Relaxed structures: amorphous SiO2/HfO2 with an oxide layer of 75% W and 25% La

Each slab has the added oxide between SiO2 below and HfO2 above. Learned potentials melted, quenched and relaxed it. DFT then relaxed only its middle, for up to 12 steps.

A slab (Hf24La2O117Si24W6), relaxed in r2SCAN:
173
Lattice="10.5 0 0 0 10.5 0 0 0 31" pbc="T T F"
O 2.996 5.014 5.29
O 5.246 6.572 5.63
O 5.366 3.873 5.69
Si 4.455 5.193 5.992
O 7.318 8.254 6.225
O 0.257 4.085 6.254
O 7.016 1.911 6.429
Si 1.819 4.564 6.357
O 10.146 8.079 6.579
Si 5.887 7.631 6.715
O 3.101 0.407 6.811
O 2.465 3.141 6.878
Si 5.922 2.995 6.95
O 1.563 6.036 7.02
O 4.772 8.794 6.968
Si 8.675 8.676 7.063
O 8.685 10.321 7.111
O 2.119 8.527 7.397
Si 8.118 1.306 7.463
Si 0.922 7.451 7.459
Si 3.418 9.474 7.544
Si 3.167 1.871 7.559
O 9.255 2.443 7.574
O 4.739 2.2 7.707
Si 10.026 3.853 7.707
O 4.248 5.209 7.65
O 6.521 4.073 8.041
O 9.201 5.213 8.108
O 6.17 6.789 8.088
O 8.483 7.932 8.488
Si 5.619 5.339 8.561
O 7.323 1.287 8.878
O 0.644 3.569 8.861
O 2.486 1.594 9.014
Si 9.276 6.598 9.007
O 0.328 7.123 8.953
O 3.622 9.763 9.146
Si 2.818 0.357 10.027
O 5.229 5.148 10.048
Si 7.468 0.434 10.25
O 6.874 9.405 10.322
O 9.083 0.259 10.492
Si 0.325 3.567 10.514
O 1.38 10.203 10.544
O 8.958 6.614 10.592
O 0.535 2.015 10.885
O 9.26 3.876 10.898
Si 0.07 0.538 11.055
O 3.84 0.708 11.241
O 6.541 1.187 11.37
O 1.293 4.365 11.54
Si 5.787 5.533 11.49
O 5.766 7.174 11.475
Si 6.523 8.562 11.673
O 7.181 4.865 11.764
Si 5.192 0.657 12.133
Si 9.034 7.024 12.148
Si 8.6 4.203 12.43
O 4.612 4.97 12.389
O 7.91 8.178 12.46
O 10.433 7.819 12.616
O 5.533 9.565 12.559
O 10.383 0.188 12.672
O 9.065 5.71 13.053
O 10.024 3.45 13.189
O 2.138 2.277 13.272
O 4.917 1.482 13.472
O 7.714 3.204 13.474
W 1.297 3.745 13.472
W 0.421 9.259 13.641
O 2.54 5.139 13.832
O 2.16 9.357 13.759
Si 4.165 5.162 13.903
O 4.705 6.542 14.502
O 4.792 3.902 14.699
Si 4.971 2.317 14.859
Si 7.976 2.623 14.945
La 4.107 8.565 14.946
O 9.037 1.443 15.234
O 10.143 9.41 15.183
O 1.036 3.639 15.344
O 6.502 2.069 15.463
O 2.017 7.33 15.702
O 5.559 10.175 15.681
O 3.861 1.862 15.938
O 8.353 3.846 15.996
O 1.112 1.003 16.228
Hf 2.196 2.725 16.669
W 9.934 0.688 16.816
O 2.971 4.679 16.885
W 2.635 6.427 17.087
O 7.982 0.032 17.156
W 6.235 0.351 17.2
O 7.159 6.07 17.347
O 4.2 7.211 17.324
W 8.276 4.754 17.598
O 9.726 2.083 17.832
O 5.814 1.938 17.997
O 10.404 9.89 18.023
O 9.773 5.518 18.096
O 5.542 9.657 18.284
O 1.605 6.681 18.515
O 1.704 2.667 18.566
O 7.504 3.999 19.035
La 5.731 6.191 19.38
O 4.614 4.095 19.929
O 9.491 7.73 19.925
Hf 5.735 2.361 20.044
O 4.266 7.906 20.04
O 6.895 8.04 19.958
O 6.887 0.635 20.07
O 4.367 0.83 20.085
O 9.554 0.834 20.077
Hf 0.494 2.323 20.11
Hf 0.326 6.2 20.119
Hf 0.072 9.52 20.074
O 10.143 4.216 20.244
Hf 5.612 9.526 20.438
O 1.521 0.388 20.527
O 1.355 8.111 20.807
O 2.086 5.7 21.049
O 7.32 5.832 21.26
O 2.019 2.743 21.405
O 7.208 2.719 21.431
Hf 3.409 4.259 21.54
Hf 8.166 7.738 21.511
Hf 8.233 0.788 21.582
Hf 3.107 0.934 21.583
Hf 8.55 4.254 21.565
Hf 3.111 7.568 21.555
O 9.586 9.518 21.925
O 4.521 2.486 22.029
O 9.763 6.088 22.001
O 4.096 9.533 22.011
O 7.005 9.502 21.978
O 9.692 2.441 22.062
O 4.421 6.002 22.057
O 3.243 0.774 23.684
O 8.494 0.774 23.673
O 3.244 4.252 23.682
O 8.495 4.251 23.674
O 3.257 7.762 23.679
O 8.508 7.762 23.669
O 0.524 0.764 23.88
O 5.772 0.764 23.879
O 0.524 4.258 23.88
O 5.773 4.258 23.879
O 0.535 7.761 23.87
O 5.783 7.762 23.867
Hf 4.656 2.511 24.17
Hf 9.908 2.51 24.163
Hf 4.668 6.01 24.161
Hf 9.92 6.009 24.157
Hf 4.668 9.512 24.163
Hf 9.92 9.511 24.155
Hf 1.998 0.762 25.271
Hf 7.251 0.763 25.262
Hf 1.999 4.257 25.27
Hf 7.251 4.257 25.263
Hf 2.006 7.76 25.264
Hf 7.257 7.76 25.255
O 8.544 2.512 25.642
O 3.302 6.01 25.634
O 8.552 6.009 25.625
O 3.302 9.513 25.635
O 8.553 9.514 25.624
O 0.85 2.51 25.693
O 3.294 2.513 25.651
O 6.103 2.512 25.692
O 0.861 6.014 25.687
O 6.112 6.015 25.683
O 0.86 9.507 25.686
O 6.114 9.509 25.685

A slab (Hf24La2O117Si24W6), relaxed in r2SCAN:
173
Lattice="10.5 0 0 0 10.5 0 0 0 31" pbc="T T F"
O 10.183 8.895 5.422
O 0.717 1.18 5.645
O 9.416 6.224 5.693
O 10.373 3.712 5.771
O 7.665 4.291 6.042
O 4.187 0.811 6.14
Si 0.645 10.102 6.117
O 5.076 3.48 6.185
Si 9.2 7.764 6.188
O 7.568 8.087 6.241
O 2.51 2.918 6.322
Si 9.216 4.729 6.346
O 2.205 9.547 6.273
Si 0.905 2.618 6.447
O 4.89 8.663 6.595
Si 3.995 2.358 6.714
Si 6.223 4.49 6.79
O 5.842 6.102 6.752
Si 3.746 9.859 6.813
Si 6.169 7.696 7.05
O 10.27 10.38 7.45
O 9.73 7.758 7.723
O 9.373 4.705 7.977
O 0.59 2.769 8.067
O 4.166 2.169 8.334
O 6.368 3.982 8.318
O 3.679 10.112 8.433
Si 9.988 9.17 8.464
O 6.127 0.39 8.615
O 6.428 7.874 8.674
Si 10.389 3.931 8.989
Si 4.596 0.791 9.096
O 0.977 9.071 9.084
O 8.571 9.499 9.141
Si 7.233 10.255 9.637
Si 6.396 4.513 9.846
O 0.794 4.92 9.875
O 7.065 5.93 9.927
O 9.626 3.071 10.157
O 7.875 1.055 10.318
Si 6.69 7.553 10.276
O 2.144 6.998 10.36
Si 1.551 8.505 10.449
O 4.892 4.459 10.512
O 6.46 9.278 10.639
O 4.457 1.067 10.696
O 7.154 3.488 10.849
Si 8.361 2.441 10.903
Si 1.529 5.688 11.082
O 5.308 7.174 11.159
O 2.702 9.329 11.227
O 8.04 7.598 11.319
O 0.215 8.539 11.386
O 2.629 4.707 11.735
Si 4.178 4.361 11.923
Si 4.56 1.287 12.294
O 0.719 6.23 12.41
O 8.58 1.989 12.471
O 4.243 2.889 12.655
Si 5.233 7.126 12.732
Si 0.341 7.782 12.808
Si 8 8.183 12.802
Si 2.974 9.234 12.827
O 6.061 1.081 12.86
O 8.009 9.807 12.976
O 3.579 0.242 13.11
Si 7.627 0.847 13.14
O 4.769 5.495 13.092
O 4.066 8.102 13.292
O 6.638 7.498 13.489
O 1.584 8.633 13.526
O 9.407 7.762 13.557
O 7.905 1.199 14.74
O 1.788 4.664 15.272
O 1.305 0.805 15.432
O 9.606 3.388 15.519
O 6.781 3.647 15.486
La 4.283 4.777 15.502
W 7.999 2.522 15.995
W 0.348 4.562 16.28
O 10.171 8.824 16.263
O 9.933 6.051 16.464
O 4.266 2.651 16.638
O 6.356 8.296 16.637
O 2.333 9.085 16.636
W 0.443 10.417 16.621
O 3.113 6.424 16.722
O 9.434 0.993 16.872
O 6.613 1.18 16.931
O 5.518 5.828 17.244
W 2.6 7.775 17.743
O 8.102 2.873 17.811
W 5.186 1.807 17.892
O 0.859 4.121 17.899
W 6.127 7.335 18.011
Hf 9.504 7.742 17.963
O 8.291 9.328 18.084
O 0.957 7.223 18.156
O 7.858 6.647 18.324
O 4.222 0.412 18.356
O 4.38 8.101 18.438
O 0.95 10.417 18.352
Hf 8.232 0.631 18.584
O 5.407 3.264 19.006
O 6.458 0.968 19.586
La 7.936 4.508 19.557
O 2.47 8.482 19.747
O 2.661 3.178 19.907
O 9.827 3.167 19.926
O 5.817 5.75 19.925
O 9.938 5.773 19.857
O 6.244 8.367 19.926
O 9.803 8.366 19.933
O 9.583 0.571 20.035
O 2.68 5.748 19.961
Hf 4.285 9.608 20.128
Hf 0.931 4.33 20.181
Hf 4.249 4.448 20.315
O 2.628 0.329 20.374
Hf 0.788 9.816 20.372
O 7.729 3.08 21.44
Hf 6.003 7.043 21.444
Hf 9.835 7.007 21.429
Hf 2.671 1.909 21.542
Hf 9.582 1.949 21.542
Hf 2.585 7.11 21.495
Hf 6.29 1.673 21.554
O 4.534 2.968 21.647
O 4.277 8.239 21.624
O 4.639 0.375 21.844
O 0.959 3.044 21.794
O 7.911 6.293 21.785
O 0.962 8.303 21.819
O 0.929 5.717 21.935
O 0.761 0.548 22.009
O 4.355 5.723 21.997
O 7.903 0.567 22.072
O 2.658 1.683 23.643
O 6.158 1.681 23.644
O 9.664 1.685 23.645
O 2.657 6.933 23.642
O 6.161 6.929 23.639
O 9.669 6.935 23.642
O 2.655 4.405 23.84
O 6.157 4.403 23.836
O 9.658 4.406 23.836
O 2.659 9.656 23.843
O 6.158 9.653 23.837
O 9.66 9.656 23.842
Hf 0.909 0.271 24.129
Hf 4.408 0.269 24.128
Hf 7.908 0.268 24.129
Hf 0.907 5.522 24.126
Hf 4.406 5.518 24.122
Hf 7.907 5.518 24.124
Hf 2.654 2.933 25.229
Hf 6.155 2.932 25.228
Hf 9.658 2.935 25.229
Hf 2.659 8.182 25.228
Hf 6.158 8.179 25.226
Hf 9.661 8.184 25.23
O 0.908 1.641 25.602
O 4.406 1.636 25.601
O 7.904 1.636 25.6
O 4.407 4.077 25.65
O 0.908 6.889 25.602
O 4.409 6.884 25.595
O 7.909 6.886 25.595
O 0.904 4.083 25.655
O 7.906 4.079 25.651
O 0.91 9.331 25.659
O 4.41 9.326 25.653
O 7.907 9.328 25.654

A slab (Hf24La2O117Si24W6), relaxed in r2SCAN:
173
Lattice="10.5 0 0 0 10.5 0 0 0 31" pbc="T T F"
O 1.71 0.561 5.459
O 2.025 3.406 5.587
O 2.77 6.049 5.849
O 9.518 6.581 5.839
O 8.828 3.955 5.898
O 10.242 9.147 5.933
O 4.935 7.755 5.962
O 2.35 8.626 5.967
Si 1.447 2 6.18
O 10.325 1.927 6.303
Si 1.227 9.735 6.302
O 7.623 1.511 6.407
Si 3.375 7.465 6.417
O 7.717 8.217 6.513
Si 2.111 4.739 6.563
Si 9.323 7.994 6.621
Si 8.882 2.516 6.675
Si 9.522 5.212 6.681
Si 6.15 8.318 6.933
O 5.924 9.937 7.026
O 0.576 4.932 7.061
Si 6.875 0.625 7.574
O 2.175 1.933 7.637
O 3.033 4.495 7.858
O 1.116 10.161 7.892
O 8.635 5.38 8.049
O 3.365 7.484 8.043
O 9.944 7.774 8.127
O 8.842 2.826 8.272
O 5.944 7.46 8.313
O 8.086 10.448 8.419
O 5.98 1.523 8.566
Si 1.67 0.915 8.79
Si 8.258 4.146 9.024
Si 4.543 7.228 9.132
O 6.67 3.954 9.247
Si 3.389 4.428 9.427
Si 5.8 2.659 9.7
O 4.273 3.114 9.731
Si 10.274 8.028 9.681
O 2.788 0.309 9.784
O 0.768 1.871 9.787
O 4.247 5.766 9.765
O 9.923 9.574 10.026
Si 8.494 10.289 9.96
O 2.055 4.183 10.328
O 1.288 7.83 10.269
O 4.589 8.321 10.303
O 8.915 4.296 10.461
O 9.335 7.102 10.643
O 7.391 9.358 10.721
O 8.591 1.187 10.76
Si 1.341 2.868 10.977
O 6.204 2.089 11.172
Si 2.676 0.403 11.413
O 2.367 1.928 11.834
Si 1.575 8.259 11.841
Si 4.389 8.72 11.846
Si 7.558 1.621 11.94
O 1.51 9.887 11.947
O 0.223 3.391 12.018
Si 9.243 4.035 12.007
O 4.071 10.311 11.98
Si 9.414 7.049 12.27
O 3.079 7.869 12.336
Si 7.224 9.2 12.331
O 8.212 2.934 12.667
O 4.65 5.137 12.684
O 9.167 5.5 12.731
O 0.406 7.549 12.723
O 5.778 8.523 12.668
O 7.34 0.268 12.869
O 8.336 8.131 12.885
W 5.002 5.411 14.334
O 6.774 5.817 14.583
O 1.754 5.166 14.965
O 4.163 6.835 15.022
O 4.725 3.962 15.356
O 9.619 6.359 15.542
O 2.344 2.038 15.693
W 0.873 6.007 16.145
O 1.552 7.614 16.088
O 3.178 9.838 16.118
Hf 7.8 6.28 16.223
O 6.844 0.493 16.596
O 7.068 8.129 16.559
O 10.431 3.915 16.706
O 7.619 4.183 16.691
W 2.83 0.901 16.866
La 3.792 7.765 17.091
La 5.395 3.639 17.563
W 7.046 9.64 17.609
O 4.358 1.457 17.689
W 9.101 3.882 17.813
O 1.653 5.709 17.855
O 5.326 6 17.887
O 8.745 5.873 18.03
O 8.817 9.789 18.087
O 1.61 0.818 18.208
O 5.288 9.448 18.267
O 8.705 2.224 18.366
O 6.091 2.346 19.495
O 9.994 4.345 19.458
O 3.624 4.654 19.647
O 7.033 10.359 19.63
Hf 9.056 0.517 19.7
Hf 5.038 0.63 19.707
O 6.975 4.728 19.684
O 3.457 7.234 19.66
O 3.159 9.936 19.703
Hf 1.844 5.903 19.85
O 7.011 7.372 19.827
O 0.309 9.857 19.78
O 0 6.955 19.921
O 0.198 1.795 19.951
O 3.243 1.851 19.961
Hf 5.285 5.989 19.967
Hf 8.629 5.988 20.125
W 1.739 0.638 20.271
Hf 6.84 3.265 21.192
O 1.594 4.402 21.208
Hf 10.305 3.309 21.282
Hf 3.529 3.371 21.283
Hf 10.497 8.46 21.278
Hf 3.492 8.553 21.267
Hf 6.981 8.751 21.272
O 8.807 9.71 21.294
O 5.182 9.76 21.286
O 8.585 1.951 21.465
O 5.234 4.536 21.532
O 8.677 4.526 21.58
O 5.157 1.95 21.747
O 1.801 7.225 21.672
O 5.166 7.261 21.69
O 1.757 9.852 21.684
O 1.696 1.89 21.779
O 8.709 7.276 21.76
O 3.438 3.107 23.383
O 6.938 3.115 23.388
O 10.432 3.111 23.377
O 3.447 8.356 23.378
O 6.953 8.363 23.382
O 10.437 8.357 23.373
O 3.445 0.58 23.57
O 6.943 0.584 23.578
O 10.44 0.584 23.567
O 3.443 5.828 23.579
O 6.942 5.835 23.585
O 10.442 5.829 23.575
Hf 1.691 1.696 23.856
Hf 5.193 1.699 23.869
Hf 8.691 1.703 23.862
Hf 1.692 6.942 23.86
Hf 5.193 6.947 23.867
Hf 8.695 6.95 23.864
Hf 3.439 4.357 24.971
Hf 6.94 4.364 24.975
Hf 10.439 4.358 24.967
Hf 3.445 9.61 24.961
Hf 6.948 9.612 24.967
Hf 10.443 9.611 24.957
O 1.684 3.062 25.332
O 5.186 3.065 25.345
O 8.691 3.069 25.34
O 1.693 8.314 25.326
O 5.198 8.315 25.337
O 8.703 8.319 25.339
O 1.694 0.256 25.382
O 5.193 0.256 25.391
O 8.696 0.262 25.389
O 1.69 5.505 25.394
O 5.187 5.508 25.399
O 8.692 5.513 25.396

A slab (Hf24La2O117Si24W6), relaxed in r2SCAN:
173
Lattice="10.5 0 0 0 10.5 0 0 0 31" pbc="T T F"
O 8.546 9.016 5.394
O 9.991 1.163 5.591
O 8.214 6.169 5.624
O 1.482 3.083 6.02
O 9.409 3.753 6.037
Si 9.007 10.452 6.146
O 6.736 4.058 6.22
Si 7.879 7.685 6.158
O 2.165 5.665 6.303
O 6.249 7.796 6.313
O 7.59 0.715 6.363
Si 10.462 2.546 6.38
Si 8.198 4.75 6.467
O 4.088 3.887 6.64
O 3.49 7.952 6.607
Si 2.477 4.132 6.788
O 5.176 10.099 6.829
Si 4.969 8.501 7.051
Si 2.273 7.023 7.201
Si 5.566 3.624 7.268
O 0.841 7.789 7.25
Si 6.334 0.602 7.381
O 9.816 9.944 7.471
O 5.664 2.043 7.581
O 8.616 7.689 7.595
O 10.492 2.224 7.963
Si 10.016 8.405 7.972
O 8.33 4.993 8.084
O 2.137 4.033 8.372
O 4.992 8.235 8.64
O 6.987 0.029 8.746
O 5.89 4.426 8.667
O 2.608 6.528 8.726
Si 7.31 4.896 9.348
Si 0.046 1.643 9.457
Si 2.01 5.191 9.483
O 1.406 0.822 9.627
O 10.143 8.269 9.606
O 0.401 5.299 9.773
O 9.259 0.745 9.857
O 6.76 6.265 10.042
Si 4.366 8.962 9.982
O 2.774 9.221 10.016
Si 7.728 0.394 10.103
O 4.915 10.475 10.365
O 0.052 2.83 10.538
O 8.376 4.32 10.461
O 6.908 1.646 10.715
Si 10 4.32 10.73
O 2.836 4.733 10.799
Si 1.965 10.395 10.837
O 4.582 2.747 10.882
O 4.653 7.772 11.041
O 7.48 9.584 11.002
Si 5.358 1.347 11.149
Si 10.437 8.315 11.215
Si 5.796 6.652 11.274
O 0.682 9.695 11.548
Si 4.011 4.044 11.714
O 0.84 7.1 11.779
O 5.106 5.311 11.918
O 2.746 0.671 11.987
O 10.393 4.721 12.249
O 9.177 8.227 12.251
Si 7.649 8.707 12.34
O 6.705 7.401 12.373
O 5.463 1.068 12.746
Si 0.769 5.931 12.906
O 3.73 3.571 13.223
O 2.228 5.768 13.491
O 7.249 9.664 13.592
Si 6.113 0.24 14.013
La 3.126 1.304 14.124
O 10.347 6.179 14.263
O 7.769 6.834 14.532
La 4.109 5.752 14.617
O 6.956 1.437 14.845
O 4.823 10.306 14.805
O 6.105 4.265 15.164
W 9.117 6.631 15.528
O 1.808 10.224 15.542
O 1.642 2.731 15.614
O 10.291 8.185 15.852
W 6.339 2.743 15.995
O 2.595 7.525 15.982
O 5.501 7.392 16.053
O 4.754 2.227 16.442
O 8.79 5.108 16.431
W 1.43 8.749 16.405
O 3.349 4.732 16.636
O 8.17 7.663 16.99
W 1.986 3.68 17.053
O 7.418 2.902 17.445
O 0.603 4.761 17.454
W 6.451 7.55 17.491
Hf 9.102 3.989 18.182
O 1.332 9.016 18.181
O 6.082 9.133 18.24
O 6.312 5.923 18.278
O 2.398 2.566 18.417
O 10.19 2.486 18.456
Hf 1.044 2.02 19.93
O 7.658 3.902 19.9
O 9.934 4.869 19.874
O 2.299 0.382 20.044
O 10.323 0.364 19.967
O 5.049 0.637 20.039
O 7.522 0.58 20.131
O 5.045 4.005 20.05
O 2.202 7.216 20.121
O 10.313 7.393 20.088
O 5.02 7.526 20.077
O 7.509 7.593 20.057
O 1.89 4.345 20.195
Hf 6.146 5.804 20.341
Hf 0.996 9.24 20.256
Hf 6.201 9.365 20.322
Hf 6.21 2.28 20.425
W 0.915 5.891 20.646
O 10.036 2.418 21.413
Hf 3.632 0.557 21.534
Hf 8.954 0.556 21.496
Hf 3.593 3.99 21.537
Hf 8.873 4.051 21.566
Hf 3.66 7.55 21.582
Hf 8.814 7.606 21.558
O 4.699 5.748 21.831
O 4.754 9.314 21.789
O 10.005 9.255 21.754
O 2.257 2.294 21.853
O 4.787 2.316 21.89
O 7.525 5.751 21.941
O 7.515 2.382 22.027
O 2.225 9.195 21.96
O 7.5 9.284 22.013
O 2.197 5.822 22.097
O 10.19 5.812 22.07
O 3.389 0.537 23.677
O 8.642 0.539 23.686
O 3.388 4.041 23.679
O 8.639 4.042 23.686
O 3.39 7.54 23.677
O 8.641 7.538 23.684
O 0.862 0.544 23.877
O 6.114 0.546 23.876
O 0.86 4.044 23.874
O 6.113 4.045 23.877
O 0.863 7.543 23.876
O 6.114 7.545 23.878
Hf 1.976 2.295 24.161
Hf 7.228 2.295 24.168
Hf 1.977 5.794 24.162
Hf 7.229 5.795 24.17
Hf 1.978 9.294 24.162
Hf 7.229 9.295 24.169
Hf 4.641 0.543 25.262
Hf 9.894 0.543 25.269
Hf 4.641 4.043 25.263
Hf 9.894 4.043 25.268
Hf 4.641 7.544 25.264
Hf 9.893 7.543 25.268
O 3.346 2.292 25.632
O 8.598 2.295 25.641
O 3.348 5.795 25.633
O 8.599 5.795 25.644
O 3.348 9.291 25.635
O 8.6 9.291 25.643
O 0.539 2.295 25.69
O 5.787 2.294 25.69
O 0.541 5.793 25.688
O 5.788 5.793 25.691
O 0.54 9.295 25.688
O 5.788 9.296 25.69

A slab (Hf24La2O117Si24W6), relaxed in r2SCAN:
173
Lattice="10.5 0 0 0 10.5 0 0 0 31" pbc="T T F"
O 1.194 2.421 5.405
O 9.444 0.815 5.764
O 3.773 2.955 5.83
O 1.853 4.984 5.787
O 1.628 7.661 5.882
O 5.391 8.342 6.038
Si 2.246 3.444 6.122
O 3.962 6.274 6.109
O 7.312 9.922 6.063
O 5.031 0.62 6.178
Si 0.433 1.247 6.226
O 1.341 10.381 6.183
O 9.752 8.802 6.353
Si 2.404 6.354 6.477
O 6.418 5.698 6.609
Si 0.856 8.887 6.621
Si 8.786 10.09 6.616
Si 4.861 2.137 6.737
O 6.269 3.005 6.749
Si 5.823 9.786 6.652
Si 5.295 6.881 6.752
Si 6.443 4.4 7.601
O 0.125 1.775 7.73
O 2.088 3.343 7.721
O 2.34 6.485 8.106
O 1.108 8.76 8.218
O 8.699 10.322 8.231
O 4.353 1.982 8.288
O 5.719 9.681 8.281
O 5.27 7.155 8.354
O 5.158 4.375 8.597
O 7.704 4.504 8.632
Si 0.986 2.712 8.71
Si 1.553 7.498 9.12
Si 5.941 8.342 9.21
Si 4.448 3.16 9.394
O 0.121 3.906 9.357
O 7.571 8.215 9.367
O 0.301 6.624 9.625
Si 8.404 9.601 9.641
O 1.566 1.718 9.827
O 3.107 3.838 9.973
Si 7.734 4.594 10.264
Si 0.087 5.197 10.34
O 2.372 8.069 10.389
O 9.774 9.415 10.485
O 5.207 2.544 10.713
O 5.25 8.316 10.652
O 7.418 10.443 10.653
O 6.377 5.332 10.829
O 7.723 3.093 10.907
O 9.055 5.3 10.852
O 2.708 0.052 11.446
Si 1.752 1.362 11.384
O 1.269 4.996 11.442
Si 2.638 4.13 11.497
Si 2.394 8.978 11.742
Si 6.434 2.662 11.772
O 0.301 0.933 11.974
Si 10.183 9.929 11.986
O 3.861 4.986 12.122
O 2.377 2.656 12.155
Si 5.46 5.254 12.191
Si 5.182 8.194 12.27
Si 7.301 10.372 12.284
O 0.906 8.94 12.445
O 6.726 1.358 12.682
O 3.625 8.451 12.658
O 5.618 6.726 12.836
O 6.236 9.288 12.826
O 8.794 10.007 12.841
O 6.069 3.861 12.875
O 0.091 3.881 13.939
O 8.495 2.616 15.002
O 0.367 1.217 15.317
W 10.202 2.945 15.31
O 4.274 4.405 15.254
La 6.19 2.725 15.465
O 5.703 0.706 15.743
O 1.72 3.428 15.96
O 2.556 0.213 16.357
W 3.236 4.008 16.609
W 0.958 0.421 17.045
O 9.889 3.795 16.994
O 7.237 4.147 17.112
O 3.809 8.191 17.12
O 9.346 0.328 17.161
O 4.153 2.671 17.33
La 4.721 10.475 17.478
O 2.906 5.513 17.613
O 1.17 1.779 18.142
O 0.925 9.47 18.094
W 8.58 4.378 18.228
O 8.72 6.064 18.229
O 5.519 6.274 18.233
O 6.98 1.69 18.321
W 3.911 7 18.425
O 6.928 9.547 18.405
W 8.243 0.356 18.583
O 2.016 7.294 19.622
O 9.329 1.62 19.68
O 4.409 8.378 19.66
O 7.453 3.99 19.793
O 9.291 9.725 19.771
O 9.998 4.162 19.852
O 4.702 0.542 20.045
O 2.014 4.001 20.048
O 4.018 5.993 20.137
O 4.949 3.751 20.155
Hf 0.785 8.982 20.19
O 1.606 0.412 20.313
Hf 0.866 2.293 20.266
O 10.076 7.277 20.303
O 6.957 7.384 20.306
O 7.217 0.415 20.442
Hf 6.064 5.545 20.351
Hf 6.107 2.146 20.485
Hf 0.908 5.696 20.488
Hf 6.165 9.204 20.516
Hf 3.337 0.425 21.606
Hf 8.877 0.383 21.63
Hf 8.79 3.9 21.63
Hf 3.495 4.024 21.572
Hf 3.532 7.402 21.608
O 2.34 9.008 21.634
O 2.412 2.251 21.725
Hf 8.608 7.388 21.672
O 7.626 5.544 21.793
O 7.589 2.312 21.875
O 10.214 2.179 22.009
O 2.291 5.766 21.968
O 7.641 9.145 22
O 4.881 2.081 22.104
O 10.171 5.512 22.11
O 4.87 9.117 22.084
O 10.219 9.277 22.053
O 5.014 5.653 22.15
O 3.773 0.4 23.736
O 9.023 0.403 23.735
O 3.774 3.9 23.738
O 9.024 3.901 23.737
O 3.773 7.402 23.737
O 9.023 7.403 23.736
O 1.052 0.394 23.933
O 6.301 0.394 23.932
O 1.052 3.894 23.933
O 6.302 3.895 23.934
O 1.052 7.392 23.932
O 6.302 7.393 23.935
Hf 5.189 2.143 24.221
Hf 10.438 2.144 24.222
Hf 5.189 5.645 24.222
Hf 10.439 5.644 24.221
Hf 5.189 9.144 24.221
Hf 10.439 9.144 24.219
Hf 2.525 0.392 25.321
Hf 7.775 0.394 25.322
Hf 2.525 3.893 25.323
Hf 7.775 3.894 25.323
Hf 2.524 7.393 25.322
Hf 7.775 7.394 25.321
O 1.38 2.143 25.747
O 3.82 2.145 25.693
O 6.63 2.144 25.745
O 9.07 2.149 25.695
O 1.379 5.643 25.747
O 3.819 5.648 25.694
O 6.63 5.644 25.75
O 9.07 5.649 25.691
O 1.379 9.142 25.745
O 3.82 9.148 25.694
O 6.63 9.144 25.747
O 9.07 9.149 25.692
